Relaxed surfaces of Ni5BSi (P4/nbm)

Miller indices refer to the conventional cell with roughly a = 4.8 Å, c = 5.8 Å. A slab's termination, or an adsorbate's site, needn't be the most stable one. Unless it was free, the lattice is the bulk crystal's, which may come from another functional.

A (001) slab (4 B, 20 Ni and 4 Si atoms), relaxed in r2SCAN with the first 10 atoms held:
28
Lattice="4.8161 0 0 0 4.8161 0 0 0 24.0647" pbc="T T F"
B 0 0 9.964
B 2.408 2.408 9.964
Ni 3.394 0.986 11.126
Ni 0.986 1.422 11.126
Ni 3.83 3.394 11.126
Ni 1.422 3.83 11.126
Ni 0 0 12.939
Si 2.408 0 12.939
Si 0 2.408 12.939
Ni 2.408 2.408 12.939
Ni 0 0 6.866
Ni 2.408 2.408 6.866
Si 2.408 0 7.154
Si 0 2.408 7.154
Ni 1.228 1.18 8.741
Ni 3.636 1.228 8.741
Ni 1.18 3.588 8.741
Ni 3.588 3.636 8.741
Ni 1.482 0.926 14.772
Ni 3.89 1.482 14.772
Ni 0.926 3.334 14.772
Ni 3.334 3.89 14.772
B 0 0 15.921
B 2.408 2.408 15.921
Ni 3.276 0.868 16.969
Ni 0.868 1.54 16.969
Ni 3.948 3.276 16.969
Ni 1.54 3.948 16.969

A (101) slab (6 B, 30 Ni and 6 Si atoms), relaxed in r2SCAN:
42
Lattice="4.8161 0 0 0 7.6538 0 0 0 24.0864" pbc="T T F"
Ni 1.1 1.068 7.117
Ni 3.497 0.816 7.328
Si 4.764 3.01 7.325
Ni 2.407 3.152 7.382
Ni 3.314 5.563 7.419
B 0.038 6.98 7.503
Ni 0.878 5.129 7.767
Ni 1.537 7.167 8.841
Si 2.459 1.607 9.165
Ni 3.872 3.922 9.223
B 2.418 5.394 9.22
Ni 0.053 1.545 9.29
Ni 3.918 6.895 9.267
Ni 1.442 3.607 9.622
Ni 0.995 5.709 10.734
Ni 2.445 0.114 11.077
Ni 3.362 2.437 11.102
B 0.01 3.904 11.103
Ni 3.387 5.37 11.085
Si 0.039 0.059 11.173
Ni 0.958 2.11 11.515
Ni 1.45 4.184 12.572
Si 2.369 6.235 12.913
Ni 3.837 0.924 13.002
B 2.398 2.39 12.983
Ni 3.862 3.857 12.985
Ni 4.779 6.18 13.009
Ni 1.413 0.585 13.352
Ni 0.966 2.687 14.465
Ni 2.355 4.749 14.796
Ni 3.306 7.052 14.82
B 4.806 0.9 14.866
Ni 3.352 2.372 14.864
Si 4.765 4.687 14.921
Ni 0.871 6.781 15.245
Ni 1.53 1.165 16.32
B 2.37 6.967 16.583
Ni 3.91 0.731 16.667
Ni 0.001 3.142 16.705
Si 2.46 3.284 16.761
Ni 3.727 5.478 16.758
Ni 1.308 5.225 16.969

A (201) slab (10 B, 50 Ni and 10 Si atoms), relaxed in r2SCAN with the first 20 atoms held:
70
Lattice="4.8161 0 0 0 12.8351 0 0 0 25.1405" pbc="T T F"
Ni 3.83 1.493 10.976
Ni 3.394 7.911 10.976
B 2.408 0.046 11.454
B 0 6.464 11.454
Ni 3.394 5.017 11.932
Ni 3.83 11.435 11.932
Ni 0.986 4.853 12.336
Ni 1.422 11.271 12.336
Si 0 2.803 12.57
Ni 2.408 2.803 12.57
Ni 0 9.221 12.57
Si 2.408 9.221 12.57
Ni 0.986 0.753 12.804
Ni 1.422 7.171 12.804
Ni 3.394 0.59 13.208
Ni 3.83 7.007 13.208
B 2.408 5.56 13.686
B 0 11.978 13.686
Ni 3.83 4.114 14.164
Ni 3.394 10.531 14.164
B 2.448 1.634 7.384
Ni 3.734 0.249 7.588
Ni 3.22 6.829 7.565
Ni 1.255 0.21 7.783
Si 4.795 4.589 8.114
Ni 2.366 4.701 8.134
Ni 0.791 6.76 8.085
Si 2.482 11.136 8.087
Ni 1.683 8.984 8.242
Ni 0.08 10.863 8.185
Ni 1.17 2.6 8.399
Ni 3.622 2.553 8.566
Ni 4.087 8.686 8.762
B 0.033 0.995 9.198
B 2.439 7.368 9.255
Ni 3.887 5.939 9.719
Ni 3.548 12.28 9.775
Ni 1.131 12.177 10.037
Ni 1.481 5.751 10.176
Si 2.489 3.648 10.269
Ni 2.488 10.081 10.278
Ni 0.056 3.725 10.37
Si 0.071 10.175 10.385
Ni 0.967 8.081 10.508
Ni 1.401 1.657 10.624
Ni 1.007 10.367 14.516
Ni 1.441 3.943 14.632
Si 2.337 1.849 14.755
Ni 2.352 8.3 14.771
Ni 4.736 1.944 14.862
Si 4.735 8.376 14.871
Ni 0.927 6.273 14.964
Ni 1.277 12.682 15.103
Ni 3.337 6.085 15.421
Ni 3.677 12.58 15.366
B 4.785 4.656 15.885
B 2.375 11.029 15.943
Ni 3.137 3.339 16.379
Ni 3.602 9.471 16.574
Ni 1.238 9.424 16.741
Ni 0.725 3.04 16.898
Ni 2.328 1.161 16.956
Ni 0.042 7.323 17.006
Si 2.429 7.435 17.027
Si 4.742 0.888 17.053
Ni 1.617 5.264 17.056
Ni 1.153 11.814 17.357
Ni 4.004 5.195 17.576
Ni 3.49 11.775 17.552
B 4.776 10.39 17.757

A (102) slab (10 B, 50 Ni and 10 Si atoms), relaxed in r2SCAN:
70
Lattice="4.8161 0 0 0 11.321 0 0 0 26.3085" pbc="T T F"
Ni 3.129 0.539 7.188
Ni 0.09 7.063 7.491
Ni 0.637 11.214 7.451
Si 2.505 7.483 7.601
B 4.766 1.709 7.749
Ni 0.986 3.416 7.766
Ni 3.335 3.045 8.001
Ni 3.764 9.402 8.187
Ni 2.411 5.33 8.433
Ni 1.307 9.168 8.406
Si 4.768 5.176 8.73
B 2.361 10.861 8.717
Ni 1.572 1.42 8.977
Ni 3.948 0.843 9.343
Ni 1.18 7.132 9.646
Ni 3.603 7.268 9.562
Ni 0.016 3.056 9.945
B 0.004 8.842 10.008
Si 2.412 3.247 10.073
Ni 0.9 10.656 10.255
Ni 3.266 10.153 10.44
Ni 3.633 5.142 10.738
Ni 1.222 5.061 10.803
Ni 2.43 1.049 11.247
B 2.427 6.757 11.233
Si 0.032 1.166 11.424
Ni 1.368 8.547 11.584
Ni 3.782 8.237 11.717
Ni 3.583 3.115 12.085
Ni 1.187 3.013 12.152
B 0.009 4.686 12.477
Ni 4.723 10.366 12.493
Si 2.329 10.389 12.575
Ni 1.148 6.403 12.829
Ni 3.559 6.214 12.904
Ni 3.665 1.115 13.405
Ni 1.26 0.926 13.48
Si 0.079 8.261 13.733
B 2.399 2.642 13.832
Ni 2.501 8.283 13.815
Ni 3.641 4.213 14.224
Ni 1.221 4.316 14.157
Ni 3.442 10.412 14.592
Ni 1.04 10.102 14.725
Si 2.376 6.163 14.884
B 4.797 0.572 15.075
Ni 4.794 6.279 15.061
Ni 1.186 2.267 15.505
Ni 3.591 2.186 15.571
Ni 3.958 8.497 15.868
Ni 1.508 7.994 16.053
Si 4.812 4.081 16.236
B 2.404 9.808 16.3
Ni 2.392 4.272 16.364
Ni 3.621 0.061 16.747
Ni 1.228 0.196 16.663
Ni 3.276 6.486 16.966
Ni 0.836 5.908 17.331
Si 2.456 2.152 17.578
B 0.047 7.788 17.592
Ni 4.813 1.998 17.875
Ni 1.101 9.481 17.902
Ni 3.46 9.247 18.122
Ni 3.889 4.283 18.307
Ni 1.422 3.912 18.543
B 2.458 5.62 18.56
Si 4.719 11.166 18.707
Ni 2.318 0.266 18.818
Ni 1.771 7.435 18.857
Ni 4.095 6.79 19.121

A (211) slab (12 B, 60 Ni and 12 Si atoms), relaxed in r2SCAN:
84
Lattice="7.6538 0 0 -1.5929 8.9016 0 0 0 25.1566" pbc="T T F"
Ni -0.499 6.533 7.115
Si -0.049 3.879 7.229
B 3.908 3.979 7.243
Ni 0.947 1.854 7.317
Ni 3.46 2.003 7.326
Ni 2.951 8.563 7.257
Ni 3.679 5.985 7.396
Ni 5.648 4.707 7.719
Ni 0.577 8.778 7.744
Ni 5.493 8.807 7.721
Ni 6.035 2.261 7.885
Ni 2.058 4.167 7.923
Si 1.64 6.739 7.924
B 5.399 6.757 8.049
B 0.782 0.744 9.014
Si 4.596 0.847 9.092
Ni 4.073 3.424 9.119
Ni 0.05 5.292 9.098
Ni 3.933 7.58 9.24
Ni -0.898 7.591 9.312
Ni 0.523 2.839 9.402
Ni 2.558 1.581 9.641
Ni 2.403 5.712 9.821
Ni 5.301 5.713 9.889
Ni 6.657 0.968 9.994
Si 6.153 3.592 9.981
Ni 1.493 8.039 9.965
B 2.29 3.64 10.061
Ni 1.053 0.308 11.07
Ni 4.628 2.1 11.12
Si -0.015 6.535 11.132
B 3.836 6.526 11.077
Ni 0.834 4.42 11.261
Ni 3.76 4.438 11.318
Ni 3.54 8.569 11.417
Ni 5.615 7.357 11.696
Ni 7.001 2.56 11.835
Ni 2.257 2.584 11.864
Si 3.107 0.471 12.001
Ni 2.041 6.721 12.045
B 6.921 0.492 12.059
Ni 6.123 4.888 12.054
B 0.81 3.364 13.098
Ni 4.097 6.036 13.112
Ni 0.016 7.87 13.103
Si 4.625 3.384 13.155
Ni 0.731 1.295 13.322
Ni 5.474 1.272 13.293
Ni 0.524 5.4 13.461
Ni 2.599 4.189 13.74
Ni 2.379 8.32 13.839
Ni 5.305 8.337 13.896
Ni 3.103 1.755 14.037
Si 6.154 6.222 14.025
Ni 6.679 3.548 14.086
B 2.303 6.231 14.08
B 5.442 0.216 15.095
Si 1.579 0.263 15.176
Ni 1.074 2.888 15.162
Ni 4.646 4.718 15.192
Ni 0.838 7.045 15.268
Ni 3.735 7.046 15.336
Ni 5.174 2.274 15.516
Ni 7.209 1.017 15.755
Ni -0.617 5.166 15.844
Ni 2.205 5.177 15.917
Ni 3.658 0.431 16.038
Si 3.135 3.009 16.064
B 6.949 3.112 16.142
Ni 6.088 7.465 16.058
B 0.74 6 17.108
Si 4.499 6.018 17.233
Ni 4.08 8.59 17.234
Ni 1.697 1.595 17.272
Ni 0.645 3.95 17.435
Ni 5.562 3.979 17.412
Ni 0.491 8.05 17.438
Ni 4.271 1.852 17.83
Ni 6.785 2.001 17.84
Ni 2.46 6.772 17.76
Ni 3.188 4.194 17.899
B 2.23 8.779 17.913
Si -1.466 8.878 17.928
Ni -1.016 6.225 18.041

A (111) slab (8 B, 40 Ni and 8 Si atoms), relaxed in r2SCAN:
56
Lattice="6.811 0 0 3.4055 6.8545 0 0 0 25.8018" pbc="T T F"
Ni 3.352 6.71 7.183
Ni 5.17 1.832 7.647
Ni 3.871 4.359 7.64
Ni 6.449 4.402 7.665
Ni 1.63 1.543 8.022
Si 5.149 6.143 8.446
B 3.387 2.573 8.461
B 6.819 2.641 8.53
Si 8.495 6.005 8.466
Ni 8.541 3.784 8.798
Ni 3.599 0.684 9.181
Ni 6.548 0.78 9.358
Ni 5.103 3.333 9.441
Ni 3.464 5.146 9.909
Ni 6.759 5.135 9.929
Ni 3.065 2.678 10.524
Ni 1.699 0.044 10.594
Ni 7.157 2.747 10.578
Ni 8.491 6.62 10.96
B 3.414 0.882 11.408
B 6.798 0.897 11.433
Si 8.539 4.376 11.384
Si 5.108 4.323 11.494
Ni 5.108 2.049 11.793
Ni 1.708 1.705 12.292
Ni 3.656 5.895 12.279
Ni 6.546 5.898 12.286
Ni 3.342 3.467 12.882
Ni 6.875 3.475 12.92
Ni 3.671 1.043 13.516
Ni 6.56 1.046 13.523
Ni 8.509 5.237 13.51
Ni 5.109 4.892 14.009
Si 5.109 2.618 14.308
Si 1.677 2.566 14.418
B 3.419 6.044 14.369
B 6.802 6.059 14.394
Ni 1.725 0.321 14.841
Ni 5.112 0.042 15.208
Ni 3.06 4.194 15.224
Ni 7.151 4.264 15.278
Ni 3.457 1.806 15.872
Ni 6.752 1.796 15.892
Ni 5.114 3.608 16.361
Ni 3.669 6.161 16.444
Ni 6.617 6.257 16.621
Ni 1.675 3.157 17.003
Si 1.721 0.936 17.336
B 3.397 4.3 17.272
B 6.829 4.369 17.341
Si 5.067 0.798 17.356
Ni 8.587 5.398 17.78
Ni 3.768 2.539 18.137
Ni 6.345 2.582 18.162
Ni 5.046 5.11 18.155
Ni 6.865 0.231 18.618

A (112) slab (10 B, 50 Ni and 10 Si atoms), relaxed in r2SCAN:
70
Lattice="6.811 0 0 0 9.043 0 0 0 25.181" pbc="T T F"
Si 5.108 8.066 7.102
Ni 5.108 1.48 7.173
Ni 1.703 1.019 7.786
Ni 3.738 4.021 7.931
Ni 6.478 4.021 7.931
Ni 3.68 6.51 8.027
Ni 6.536 6.51 8.027
B 3.411 2.033 8.225
B 6.805 2.033 8.225
Ni 3.699 9.041 8.456
Ni 6.517 9.041 8.456
Si 1.703 5.357 8.66
Ni 1.703 3.097 8.871
Ni 1.703 7.87 9.053
Ni 5.108 2.45 9.291
Si 5.108 5.207 9.263
Ni 5.108 7.49 9.78
Ni 0.389 1.46 10.171
Ni 3.017 1.46 10.171
B 0.016 8.435 10.348
B 3.389 8.435 10.348
Ni 3.427 3.919 10.415
Ni 6.789 3.919 10.415
Ni 0.397 6.351 10.457
Ni 3.008 6.351 10.457
Ni 5.108 0.472 11.055
Ni 1.703 8.813 11.368
Si 1.703 2.716 11.532
Ni 5.108 5.452 11.487
Si 5.108 2.677 11.556
Ni 1.703 4.899 11.937
Ni 3.758 7.838 12.267
Ni 6.459 7.838 12.267
Ni 0.091 1.348 12.59
Ni 3.315 1.348 12.59
B 0.022 5.87 12.59
B 3.384 5.87 12.59
Ni 3.758 3.901 12.914
Ni 6.459 3.901 12.914
Ni 1.703 6.84 13.244
Si 5.108 0.02 13.625
Si 1.703 9.024 13.649
Ni 5.108 6.287 13.694
Ni 1.703 2.926 13.813
Ni 5.108 2.225 14.126
Ni 0.397 5.388 14.724
Ni 3.008 5.388 14.724
B 0.016 3.304 14.833
B 3.389 3.304 14.833
Ni 3.427 7.821 14.766
Ni 6.789 7.821 14.766
Ni 0.389 1.236 15.01
Ni 3.017 1.236 15.01
Ni 5.108 4.25 15.401
Ni 5.108 0.247 15.89
Si 5.108 6.532 15.918
Ni 1.703 3.869 16.128
Ni 1.703 8.643 16.31
Si 1.703 6.382 16.521
Ni 3.699 2.698 16.725
Ni 6.517 2.698 16.725
B 3.411 0.663 16.956
B 6.805 0.663 16.956
Ni 3.68 5.229 17.154
Ni 6.536 5.229 17.154
Ni 3.738 7.718 17.25
Ni 6.478 7.718 17.25
Ni 1.703 1.678 17.395
Ni 5.108 1.217 18.008
Si 5.108 3.674 18.079

A (212) slab (12 B, 60 Ni and 12 Si atoms), relaxed in r2SCAN:
84
Lattice="7.6538 0 0 -3.0305 10.3339 0 0 0 23.9071" pbc="T T F"
Ni 0.466 0.129 7.277
Si 4.565 3.369 7.281
Ni 3.153 8.879 7.338
B 0.619 3.588 7.356
Ni -1.088 4.566 7.369
Ni 2.269 2.346 7.537
Ni 0.81 7.789 7.505
Ni -2.198 7.957 7.51
Ni 6.928 2.188 7.773
Si 3.002 6.685 7.919
Ni 1.072 5.43 7.965
B -0.741 6.504 7.984
Ni 4.548 1.271 8.129
Ni -0.409 10.143 8.091
Ni 5.039 5.867 8.695
Ni 3.107 4.396 8.786
B -2.238 9.406 8.899
Si 1.554 9.373 8.915
Ni 6.605 0.153 9.112
Ni 0.839 3.333 9.268
Ni 5.425 3.428 9.332
Ni -0.731 8.062 9.37
Ni 3.929 8.069 9.494
Ni 1.115 0.987 9.652
Si 3.078 2.14 9.673
B 6.934 2.05 9.812
Ni 1.576 7.121 9.796
Ni -0.48 5.651 9.855
Ni 5.09 1.351 10.564
Ni 0.069 10.196 10.604
Si 1.566 4.915 10.663
B 5.397 4.973 10.652
Ni 3.583 5.99 10.704
Ni -2.217 9.221 10.962
Ni 2.382 9.236 11.021
Ni -0.687 3.606 11.152
Ni 3.884 3.626 11.191
Ni -1.94 6.84 11.419
Si 0.066 7.942 11.476
B 3.902 7.885 11.53
Ni 7.252 1.177 11.633
Ni 1.616 2.627 11.556
Ni 2.073 7.168 12.274
Si 1.604 0.404 12.431
B 5.422 0.461 12.377
Ni 0.055 5.718 12.351
Ni 3.611 1.506 12.488
Ni 5.44 4.719 12.717
Ni 2.357 4.74 12.755
Ni 3.912 9.444 12.886
Ni 0.857 9.459 12.945
Ni 5.741 2.356 13.203
Si 0.104 3.431 13.244
B 3.927 3.373 13.255
Ni 4.234 6.995 13.344
Ni -1.429 8.483 13.303
Ni 0.094 1.225 14.111
Ni 2.151 2.694 14.052
B 2.39 6.296 14.095
Si -1.407 6.205 14.234
Ni 0.555 7.359 14.255
Ni 5.396 0.277 14.413
Ni 2.402 0.284 14.537
Ni 3.899 4.918 14.575
Ni 0.832 5.013 14.639
Ni 2.719 8.192 14.795
B 0.878 9.273 15.008
Si 4.74 9.306 14.992
Ni 6.218 3.95 15.121
Ni 4.285 2.478 15.212
Ni 4.776 7.075 15.778
Ni -0.951 8.537 15.816
B 2.411 1.842 15.923
Ni 0.599 2.915 15.942
Si 6.323 1.661 15.988
Ni 2.396 6.158 16.134
Ni 3.868 0.389 16.397
Ni 0.86 0.557 16.402
Ni -0.599 6 16.37
Ni 2.759 3.78 16.538
B 1.051 4.758 16.551
Si 4.759 4.977 16.626
Ni 1.205 8.217 16.63
Ni 3.141 9.801 16.569

A (103) slab (12 B, 60 Ni and 12 Si atoms), relaxed in r2SCAN with the first 35 atoms held:
84
Lattice="4.8161 0 0 0 15.625 0 0 0 25.6802" pbc="T T F"
Si 0 4.491 10.657
Ni 2.408 4.491 10.657
B 0 12.304 10.657
Ni 3.83 8.723 10.875
Ni 1.422 8.32 11.041
Ni 0.986 14.061 11.19
Ni 3.394 13.658 11.356
Ni 0 2.265 11.574
Si 2.408 2.265 11.574
B 2.408 10.077 11.574
Ni 3.394 6.497 11.792
Ni 0.986 6.093 11.958
Ni 1.422 11.835 12.107
Ni 3.83 11.431 12.273
Si 0 0.038 12.491
Ni 2.408 0.038 12.491
B 0 7.851 12.491
Ni 3.83 4.27 12.709
Ni 1.422 3.867 12.875
Ni 0.986 9.608 13.023
Ni 3.394 9.204 13.19
B 2.408 5.624 13.407
Ni 0 13.436 13.407
Si 2.408 13.436 13.407
Ni 3.394 2.043 13.625
Ni 0.986 1.64 13.791
Ni 1.422 7.381 13.94
Ni 3.83 6.978 14.106
B 0 3.397 14.324
Si 0 11.21 14.324
Ni 2.408 11.21 14.324
Ni 3.83 15.441 14.542
Ni 1.422 15.038 14.708
Ni 0.986 5.154 14.857
Ni 3.394 4.751 15.023
Ni 2.361 13.164 6.995
Si 4.748 13.539 7.152
Ni 4.129 2.359 7.411
Ni 1.798 1.66 7.569
Ni 4.769 11.224 7.789
Ni 3.497 15.391 8.02
B 2.472 3.422 8.117
Si 2.353 11.186 8.062
Ni 1.132 15.103 8.19
Ni 1.364 5.064 8.539
Ni 3.822 4.77 8.643
B 0.061 1.118 8.767
Ni 2.462 8.867 8.773
Si 0.053 9.066 8.902
Ni 1.23 12.898 9.138
Ni 3.639 13.105 9.069
Ni 0.95 2.877 9.379
Ni 0.016 6.869 9.544
Ni 3.385 2.428 9.586
Si 2.487 6.666 9.681
B 2.397 14.559 9.735
Ni 3.557 10.859 9.944
Ni 1.152 10.64 10.039
Ni 1.438 0.657 10.268
Ni 3.867 0.215 10.397
Ni 0.042 9.029 15.23
B 2.351 1.192 15.267
Si 2.462 8.882 15.264
Ni 3.295 13.271 15.463
Ni 0.907 12.794 15.643
Ni 1.272 2.882 15.811
Ni 3.718 2.511 16.048
Si 4.773 6.871 16.217
B 4.754 14.556 16.172
Ni 3.899 11.067 16.317
Ni 2.427 6.603 16.372
Ni 1.534 10.567 16.512
Ni 0.751 0.71 16.59
Ni 3.188 0.154 16.797
Si 2.394 4.376 16.963
Ni 4.786 4.764 17.033
B 2.383 12.337 17.088
Ni 3.471 8.737 17.274
Ni 1.101 8.426 17.378
Ni 1.495 14.146 17.474
Ni 3.899 13.55 17.728
B 0.02 10.095 17.801
Ni 0.752 11.89 18.279
Ni 3.209 11.16 18.495
